Relaxed structures: amorphous In68Sn26W6 oxide

A learned potential made each cell by melting and quenching, and DFT then relaxed it at 0 K.

A cell of the glass, with its volume free (In26O65Sn10W2), relaxed in r2SCAN+rVV10:
103
Lattice="11.1084 0 0 0 11.1084 0 0 0 11.1084" pbc="T T T"
O 4.086 4.285 0.139
In 2.424 3.059 0.305
In 6.136 3.79 0.293
O 7.787 7.619 0.263
In 9.428 10.879 0.495
O 2.372 6.833 0.633
O 0.815 4.2 0.849
O 8.472 4.055 0.897
O 7.354 10.88 1.098
In 10.271 2.888 1.25
Sn 4.141 6.014 1.28
In 8.415 6.109 1.53
In 6.609 8.918 1.473
O 10.938 9.803 1.486
In 1.713 10.68 1.47
O 4.606 8.046 1.641
O 3.916 0.311 1.658
O 1.206 1.626 1.723
O 5.887 2.278 1.788
O 10.593 6.365 1.79
O 6.07 5.357 1.907
O 9.432 1.162 2.046
O 3.341 3.13 2.33
W 4.334 1.653 2.724
O 8.414 8.327 2.752
In 10.604 8.341 2.844
In 7.542 1.281 2.884
O 2.41 9.483 3.124
O 3.543 6.366 3.18
O 10.618 3.347 3.254
O 8.691 5.554 3.541
O 5.847 9.357 3.47
Sn 1.328 2.499 3.609
Sn 4.053 8.402 3.658
Sn 10.709 5.278 3.798
O 5.554 1.171 4.012
In 6.686 4.878 3.978
O 2.965 1.325 4.088
O 1.638 4.417 4.144
O 7.764 2.908 4.2
O 0.384 7.036 4.282
O 7.928 10.85 4.332
Sn 7.493 8.672 4.53
O 10.999 9.694 4.5
O 6.388 6.948 4.746
O 4.703 4.185 4.805
O 0.526 1.174 4.876
Sn 3.164 5.465 4.92
In 1.885 10.594 4.914
In 9.818 0.206 4.995
O 3.652 7.405 5.449
O 3.971 9.983 5.374
O 10.482 4.667 5.73
In 5.728 11.1 5.682
O 8.98 8.332 5.784
In 8.809 3.544 5.888
O 7.074 4.661 6.115
In 11.056 8.106 6.083
O 6.642 9.403 6.315
O 1.704 9.191 6.473
In 5.286 3.404 6.692
O 6.287 1.614 6.829
O 2.483 5.25 6.783
In 6.38 6.514 6.813
O 9.275 0.473 6.991
Sn 3.585 8.788 7.081
O 3.594 2.166 7.44
O 0.389 2.826 7.44
Sn 0.676 4.72 7.493
O 11.069 6.537 7.488
In 8.382 9.57 7.523
O 5.087 5.042 7.855
O 5.038 7.665 7.926
O 8.704 3.292 7.967
O 10.337 8.986 7.995
O 4.161 10.554 8.049
O 1.621 0.123 8.145
In 7.816 1.445 8.213
O 7.808 7.464 8.225
W 3.23 0.938 8.669
In 3.469 5.968 8.723
O 2.625 8.085 8.808
In 0.021 1.472 8.877
In 9.741 7.153 8.96
O 7.667 10.727 9.165
In 0.873 9.404 9.272
O 1.656 5.118 9.382
O 1.966 1.891 9.837
In 6.452 7.307 9.793
Sn 8.624 3.912 9.899
O 10.039 5.341 9.944
O 7.041 5.153 10.013
O 10.649 10.908 9.997
O 4.421 1.239 10.058
O 7.055 2.3 10.106
O 9.919 2.404 10.336
O 4.615 6.665 10.445
O 0.018 7.777 10.395
In 6.161 0.227 10.498
O 5.609 9.296 10.611
O 2.341 10.128 10.708
In 3.616 8.542 10.758
Sn 0.657 6.002 11.081

A cell of the glass, with its volume free (In26O65Sn10W2), relaxed in r2SCAN+rVV10:
103
Lattice="11.0473 0 0 0 11.0473 0 0 0 11.0473" pbc="T T T"
In 1.46 1.929 0.066
O 4.613 8.909 0.345
Sn 9.396 10.56 0.287
O 9.112 3.632 0.646
In 4.396 5.657 0.821
O 2.311 7.1 0.797
O 10.897 0.786 0.964
O 6.466 6.143 1.019
O 9.431 6.448 1.202
O 2.533 0.625 1.423
O 6.781 3.356 1.495
O 8.328 0.785 1.605
Sn 4.065 10.38 1.625
O 7.352 9.138 1.728
O 5.522 0.89 1.827
O 0.941 2.948 1.83
O 4.059 3.746 1.772
Sn 8.051 5.073 1.811
O 10.239 9.493 1.8
In 9.917 2.379 2.102
In 0.882 10.564 2.396
O 2.52 9.299 2.474
O 4.235 6.746 2.595
In 6.122 7.594 2.656
Sn 2.337 7.324 2.846
In 9.335 7.906 2.757
Sn 5.485 2.73 2.894
Sn 2.436 3.506 2.943
O 1.793 5.374 2.887
Sn 7.042 10.826 2.871
O 5.236 9.705 3.222
O 9.451 4.26 3.345
O 7.862 6.521 3.287
O 0.299 7.397 3.349
O 9.591 1.723 4.049
O 3.776 2.342 3.984
O 6.483 4.139 3.958
O 6.638 1.392 4.09
In 0.118 5.194 4.113
O 8.285 9.919 4.236
O 0.544 10.429 4.53
In 8.15 3.021 4.796
O 1.523 3.489 4.804
O 6.046 7.533 4.8
O 2.551 7.779 4.845
O 9.424 7.673 5.229
O 3.951 5.12 5.268
In 0.411 8.243 5.309
In 9.61 0.211 5.414
In 4.413 8.784 5.353
O 3.618 10.719 5.514
In 6.064 5.541 5.577
Sn 3.397 3.27 5.844
In 5.664 0.68 5.895
Sn 7.715 8.601 5.854
O 0.519 6.144 5.953
Sn 1.767 0.012 6.163
O 6.152 9.784 6.155
O 5.251 2.659 6.302
O 7.866 4.416 6.282
O 7.898 1.447 6.508
In 2.622 6.272 6.536
O 0.068 0.988 6.73
In 9.422 5.892 6.907
O 7.466 6.917 6.927
O 2.615 1.7 6.951
O 1.125 9.315 6.997
O 8.999 9.891 7.015
O 4.129 7.603 7.083
O 2.551 4.278 7.496
In 0.817 2.812 7.628
O 10.255 4.095 7.597
O 5.555 4.92 7.685
In 6.762 3.169 7.752
O 5.642 0.672 8.058
In 8.409 0.464 8.349
O 10.022 7.308 8.256
In 10.686 9.201 8.484
In 6.524 6.454 8.775
O 2.263 6.926 8.769
O 3.258 10.341 8.754
O 6.105 8.497 8.956
W 4.193 0.814 9.133
In 3.962 4.3 9.104
In 4.022 8.284 9.066
O 8.112 2.435 9.19
O 8.218 5.448 9.427
O 5.398 2.775 9.541
O 10.176 10.935 9.463
O 2.934 2.094 9.59
O 0.267 2.561 9.606
In 9.66 3.83 9.655
O 4.703 6.243 9.867
O 0.03 5.417 10.245
O 7.536 0.105 10.285
W 1.466 6.489 10.347
In 9.444 6.964 10.274
O 0.462 8.081 10.297
O 8.688 8.867 10.411
O 4.851 0.275 10.649
O 2.61 4.887 10.617
In 6.618 9.274 10.751
In 6.918 2.02 10.985

A cell of the glass, with its volume free (In24O63Sn9W3), relaxed in r2SCAN+rVV10:
99
Lattice="10.8804 0 0 0 10.8804 0 0 0 10.8804" pbc="T T T"
O 2.818 0.656 0.059
O 5.271 2.223 0.201
O 9.067 9.456 0.191
Sn 1.141 1.79 0.269
W 9.551 4.589 0.403
O 0.861 8.969 0.47
O 8.434 3.005 0.684
W 7.062 9.582 0.655
O 8.22 5.706 0.829
In 4.63 6.745 0.768
O 2.517 5.61 0.912
O 6.568 7.78 0.892
O 5.328 10.072 1.009
In 3.802 3.778 1.11
O 7.469 0.487 1.346
In 1.064 7.009 1.315
O 10.713 0.836 1.435
O 3.216 8.455 1.573
O 1.947 2.878 1.826
In 5.503 0.996 2.04
O 10.282 4.401 2.028
In 10.228 9.671 1.993
O 5.054 5.209 2.063
In 8.959 1.72 2.278
In 7.946 7.017 2.395
O 7.949 9.087 2.441
O 10.125 7.503 2.522
O 4.52 2.607 2.901
O 3.644 10.768 2.977
W 2.851 9.168 3.211
O 1.739 7.273 3.354
In 1.079 3.757 3.47
O 9.462 0.004 3.556
O 1.133 9.801 3.552
O 7.46 2.79 3.659
In 5.772 4.205 3.673
O 10.197 2.558 3.873
O 7.571 5.673 3.92
O 6.229 0.383 4.084
Sn 0.032 7.227 4.435
O 3.872 8.252 4.356
In 7.886 9.826 4.437
In 8.933 4.146 4.473
In 0.2 0.731 4.644
In 3.744 1.468 4.586
O 10.654 5.266 4.605
O 1.797 2.102 4.834
O 6.465 8.347 4.774
O 2.399 4.627 4.858
O 5.163 5.481 5.203
O 9.523 8.458 5.187
O 5.221 2.766 5.447
In 3.266 6.421 5.428
Sn 6.959 1.727 5.48
O 3.393 10.544 5.618
In 6.826 6.615 5.841
O 1.341 7.433 6.009
O 8.442 0.502 6.081
In 5.094 9.374 6.088
O 7.863 3.59 6.298
O 0.435 0.131 6.567
O 8.809 6.184 6.642
In 1.777 3.646 6.653
O 5.894 0.423 6.795
O 10.559 3.027 6.928
In 5.244 4.124 7.031
O 4.014 7.759 7.013
In 9.038 8.214 7.211
O 7.045 8.813 7.268
O 3.367 5.045 7.389
In 2.326 10.864 7.382
Sn 9.408 4.544 7.601
O 2.747 2.068 7.675
O 6.15 5.894 7.724
In 10.041 1.218 7.833
O 0.528 5.251 7.917
Sn 1.19 7.294 7.961
Sn 7.34 10.693 8.017
O 9.309 10.062 8.24
O 5.541 2.733 8.515
Sn 4.432 6.554 8.632
O 8.121 1.535 8.733
O 1.613 9.237 8.658
O 4.022 10.737 8.724
O 10.31 7.736 8.776
O 2.42 6.685 9.323
Sn 3.982 1.765 9.38
O 8.602 4.376 9.389
O 0.348 0.656 9.533
Sn 10.628 9.577 9.741
O 6.835 9.923 9.782
In 1.61 4.845 9.896
In 7.054 2.885 9.959
O 4.532 8.059 9.997
O 4.776 5.255 10.148
O 2.73 3.13 10.198
O 0.073 3.37 10.393
In 3.203 9.573 10.353
O 10.771 5.932 10.742

A cell of the glass, with its volume free (In26O65Sn10W2), relaxed in r2SCAN+rVV10:
103
Lattice="11.0275 0 0 0 11.0275 0 0 0 11.0275" pbc="T T T"
In 0.153 1.776 0.199
In 5.45 3.834 0.235
O 5.799 5.887 0.221
O 5.648 8.526 0.434
In 1.895 9.431 0.451
In 8.085 2.052 0.631
Sn 5.511 10.485 0.811
In 1.926 4.486 1.027
O 0.165 5.953 1.142
In 4.169 6.924 1.124
O 10.956 9.013 1.125
O 3.426 10.697 1.138
O 5.245 1.796 1.154
O 2.03 2.233 1.285
O 9.927 3.094 1.498
O 7.423 3.973 1.543
Sn 9.315 5.071 1.627
O 4.022 4.446 1.653
O 2.408 7.863 1.731
O 7.998 6.676 1.836
O 10.67 0.527 1.943
O 8.616 9.517 2.416
O 7.828 1.422 2.697
W 10.364 9.807 2.677
O 5.806 10.639 2.744
In 6.533 5.463 2.825
In 2.175 0.957 2.905
In 0.905 6.747 2.999
O 5.142 6.984 2.963
Sn 5.856 1.751 3.143
O 1.864 4.849 3.16
O 1.276 10.238 3.299
In 9.798 2 3.41
O 10.101 5.439 3.48
O 5.719 3.641 3.831
In 3.655 3.991 3.757
O 3.874 1.628 3.891
O 10.781 8.411 3.85
O 0.81 2.175 3.993
In 7.48 10.387 3.981
O 9.657 11.008 4.297
O 2.214 7.267 4.624
O 7.336 5.657 4.712
O 3.771 9.65 4.725
In 4.49 7.683 4.766
O 6.212 0.853 4.982
In 1.727 9.281 5.061
O 9.31 2.995 5.158
O 4.217 5.548 5.228
In 9.287 5.134 5.37
Sn 4.34 0.382 5.65
O 7.906 9.384 5.711
O 2.848 3.454 5.801
Sn 1.086 2.369 5.915
O 2.287 0.58 6.011
In 2.171 5.6 5.976
Sn 6.046 5.241 6.178
In 9.567 10.452 6.338
O 0.37 4.363 6.433
O 5.829 7.252 6.409
O 9.352 6.794 6.65
O 0.493 9.62 6.679
O 10.677 1.19 6.94
O 5.138 9.896 6.86
O 7.762 4.329 6.974
In 8.81 2.415 7.078
O 1.921 7.324 7.197
O 4.669 1.562 7.319
In 7.605 8.015 7.284
In 10.895 7.775 7.556
O 5.242 4.38 7.745
Sn 3.643 3.251 7.791
O 7.841 0.794 7.906
In 1.347 0.145 8.029
O 1.715 2.389 7.998
O 9.373 9.228 8.104
O 2.478 4.917 8.158
O 2.986 9.962 8.321
W 4.729 9.443 8.545
O 9.701 3.503 8.638
Sn 0.528 4.167 8.576
In 6.118 1.451 8.926
O 7.283 6.704 8.945
O 6.582 9.344 8.89
In 8.036 4.775 9.029
O 0.239 6.152 8.999
O 4.243 7.733 8.975
Sn 2.403 6.813 9.085
O 4.236 2.764 9.731
In 8.5 10.361 9.653
O 1.196 8.338 9.819
O 4.74 10.936 9.83
O 7.028 3.093 9.963
O 1.454 0.318 10.195
O 9.483 1.056 10.377
O 0.952 3.575 10.419
O 8.979 5.664 10.7
In 10.5 7.306 10.714
O 8.779 8.517 10.683
O 7.046 0.324 10.849
In 3.25 1.341 10.838
O 2.881 5.923 10.76
Sn 7.27 7.229 10.963

A cell of the glass, with its volume free (In26O65Sn10W2), relaxed in r2SCAN+rVV10:
103
Lattice="11.0716 0 0 0 11.0716 0 0 0 11.0716" pbc="T T T"
O 2.001 8.102 0.052
Sn 6.063 8.25 0.128
Sn 8.748 10.823 0.075
O 6.793 6.385 0.321
O 10.166 1.2 0.36
In 3.258 10.04 0.411
In 3.51 2.73 0.613
In 10.892 7.663 0.615
O 7.96 3.472 0.869
O 7.677 9.232 0.906
Sn 2.774 6.293 1.125
O 4.14 0.792 1.229
O 1.504 2.192 1.261
In 0.585 0.171 1.637
O 5.005 9.267 1.611
O 0.901 6.325 1.735
In 7.742 5.343 1.777
In 6.196 0.435 1.859
O 2.882 4.39 1.906
O 8.313 0.405 1.98
O 9.224 6.856 1.95
In 9.257 2.358 2.089
O 10.474 4.058 2.291
O 10.733 9.316 2.285
O 2.376 10.292 2.475
O 3.722 7.274 2.728
In 8.64 8.71 2.8
O 5.421 2.151 2.929
Sn 1.257 3.383 2.901
O 10.923 1.406 3.201
In 10.607 5.979 3.324
O 6.568 7.716 3.274
W 4.963 8.453 3.369
In 3.704 0.751 3.475
O 5.461 10.426 3.667
O 7.295 4.754 3.763
O 8.335 2.221 4.016
In 1.234 9.428 3.992
O 2.448 2.293 4.124
O 0.929 7.385 4.251
O 8.349 10.016 4.311
Sn 6.532 2.904 4.371
O 0.733 4.66 4.483
In 9.615 0.66 4.697
O 9.237 7.066 4.657
O 4.43 8.633 5.071
O 2.566 10.813 5.095
O 3.15 5.754 5.176
O 10.916 10.15 5.307
O 5.669 1.314 5.552
In 7.976 5.675 5.649
In 6.745 10.545 5.582
W 1.686 6.617 5.807
In 1.76 1.504 6.04
O 5.71 3.826 5.969
O 6.16 6.648 5.962
In 9.727 8.612 6.005
O 10.729 1.84 6.196
In 10.974 3.951 6.341
O 2.097 8.275 6.284
O 8.274 0.749 6.404
O 0.141 6.094 6.616
O 8.978 4.21 6.74
In 4.564 5.51 6.652
O 7.84 9.079 6.703
O 1.902 3.462 6.825
In 3.48 9.918 6.763
Sn 4.922 2.334 7.185
O 3.425 1.019 7.294
O 5.503 9.771 7.302
Sn 6.541 7.839 7.534
O 2.502 6.093 7.679
O 8.292 6.676 7.72
Sn 9.391 1.222 7.904
O 10.609 8.807 7.885
O 4.286 4.036 8.178
O 4.996 6.833 8.417
O 0.142 0.8 8.583
O 6.157 1.705 8.585
O 2.635 9.369 8.606
Sn 2.206 4.257 8.667
In 9.196 4.898 8.84
O 0.165 3.938 8.932
In 9.139 8.097 9.123
In 6.283 10.734 9.067
O 8.471 10.855 9.111
O 7.125 4.532 9.233
In 0.715 9.952 9.163
O 8.921 2.607 9.262
In 3.037 7.451 9.281
O 7.082 8.539 9.408
O 2.518 2.636 9.817
In 5.361 5.35 10.012
O 9.945 6.48 10.126
In 0.558 2.113 10.211
Sn 7.056 2.768 10.202
O 2.74 5.449 10.248
O 4.907 9.662 10.21
O 10.16 9.365 10.608
O 1.521 10.981 10.821
O 6.881 0.819 10.921
O 5.294 3.504 10.986
O 4.394 7.03 11.06

A cell of the glass, with its volume free (In26O65Sn10W2), relaxed in r2SCAN+rVV10:
103
Lattice="11.1025 0 0 0 11.1025 0 0 0 11.1025" pbc="T T T"
O 9.362 7.86 0.051
In 4.159 8.001 0.239
In 3.225 0.285 0.326
O 4.024 2.189 0.257
In 3.597 4.333 0.318
O 5.695 4.358 0.346
O 10.218 2.969 0.411
O 0.108 9.452 0.5
In 6.545 10.501 0.86
O 0.177 6.004 0.963
O 7.713 5.98 1.037
O 6.177 8.413 1.037
In 10.947 1.123 1.211
In 8.387 3.764 1.183
O 4.301 6.284 1.358
O 2.186 7.964 1.389
O 6.849 1.534 1.46
O 8.486 9.966 1.514
In 0.608 4.146 1.831
O 4.701 10.771 1.777
In 9.502 6.632 1.976
O 2.183 10.76 2.186
O 2.779 4.193 2.274
In 6.073 5.674 2.407
Sn 0.932 9.191 2.454
O 9.739 4.554 2.608
O 0.752 2.237 2.698
In 2.796 6.411 2.812
O 7.046 3.758 2.875
O 10.761 10.77 2.972
O 10.652 7.866 3.22
Sn 8.741 10.459 3.394
Sn 6.628 1.83 3.455
Sn 3.765 11.069 3.468
O 8.699 1.349 3.74
O 7.796 6.181 3.659
O 4.549 1.839 3.816
O 1.181 5.451 3.756
O 6.67 10.871 3.866
O 4.47 5.636 3.964
O 2.056 8.15 4.031
In 3.318 3.649 4.262
In 8.697 4.297 4.385
In 0.464 1.31 4.498
O 8.783 9.123 4.827
O 4.282 9.656 4.782
O 2.235 0.054 4.891
Sn 0.395 6.861 4.935
O 7.172 2.848 5.303
O 10.146 2.993 5.305
In 8.111 7.218 5.414
O 9.792 5.871 5.535
O 6.155 7.691 5.508
O 1.905 2.602 5.592
In 6.226 9.754 5.657
Sn 2.51 9.136 5.774
O 10.53 0.33 6
In 4.886 6.133 5.99
In 8.781 1.494 6.059
O 4.285 3.996 6.109
O 0.531 8.555 6.086
O 1.323 5.784 6.41
In 0.376 3.944 6.559
In 3.14 1.128 6.695
O 7.942 10.707 6.716
O 5.24 1.237 6.775
In 9.882 9.611 6.773
O 3.436 7.506 6.866
Sn 5.963 3.148 6.967
O 6.433 5.168 7.152
O 8.907 7.78 7.297
O 2.731 10.251 7.395
O 5.64 9.636 7.647
O 7.837 2.048 7.871
O 9.781 4.259 7.943
In 6.635 0.21 8.266
O 1.494 3.925 8.335
In 2.203 6.052 8.312
Sn 9.51 6.176 8.281
In 3.97 8.913 8.533
O 2.889 1.659 8.728
O 11.072 1.848 8.701
O 5.515 3.174 8.919
O 10.31 9.67 8.948
O 0.178 6.632 8.999
In 9.298 2.684 9.346
In 5.823 5.259 9.283
W 1.49 2.458 9.501
O 3.701 5.202 9.484
O 7.923 6.055 9.45
O 5.551 7.337 9.739
O 2.576 7.699 9.684
O 7.819 9.48 10.029
O 6.217 0.537 10.208
O 7.736 3.254 10.441
O 4.051 9.848 10.399
W 9.585 9.782 10.563
Sn 7.341 7.519 10.739
O 9.519 0.475 10.798
O 1.345 1.014 10.843
Sn 5.934 2.41 10.809
In 0.799 7.487 10.798
O 1.639 3.672 10.893
